Relaxed surfaces of BaOsIrB2 (I-4m2)

Miller indices refer to the conventional cell with roughly a = 4.0 Å, c = 11.3 Å. A slab's termination, or an adsorbate's site, needn't be the most stable one. Unless it was free, the lattice is the bulk crystal's, which may come from another functional.

A (001) slab (12 B, 6 Ba, 6 Ir and 6 Os atoms), relaxed in r2SCAN:
30
Lattice="5.6766 0 0 0 5.6766 0 0 0 32.6988" pbc="T T F"
Ba 0 0 8.215
B 2.838 0 10.111
B 0 2.838 10.111
Os 1.425 1.426 10.721
Ir 4.248 1.428 10.719
Ir 1.428 4.248 10.719
Os 4.251 4.251 10.721
B 0 0 11.36
B 2.838 2.838 11.381
Ba 2.838 0 13.531
Ba 0 2.838 13.532
B 0 0 15.708
B 2.838 2.838 15.706
Ir 1.42 1.419 16.349
Os 4.257 1.419 16.349
Os 1.419 4.257 16.349
Ir 4.257 4.257 16.349
B 2.838 0 16.993
B 0 2.838 16.991
Ba 0 0 19.167
Ba 2.838 2.838 19.168
B 2.838 0 21.318
B 0 2.838 21.339
Os 1.425 1.413 21.978
Ir 4.248 1.41 21.98
Ir 1.428 4.267 21.98
Os 4.251 4.264 21.978
B 0 0 22.588
B 2.838 2.838 22.588
Ba 0 2.838 24.484

A (001) slab (6 B, 3 Ba, 3 Ir and 3 Os atoms), relaxed in r2SCAN with the first 5 atoms held:
15
Lattice="4.014 0 0 0 4.014 0 0 0 30.5253" pbc="T T F"
Ba 2.007 2.007 13.533
B 0 0 15.706
Os 2.007 0 16.349
Ir 0 2.007 16.349
B 2.007 2.007 16.992
Ba 0 0 8.062
B 2.007 2.007 9.999
Ir 2.007 0 10.707
Os 0 2.007 10.719
B 0 0 11.363
Ba 0 0 19.176
B 2.007 2.007 21.346
Os 0 2.007 21.942
Ir 2.007 0 21.983
B 0 0 22.556
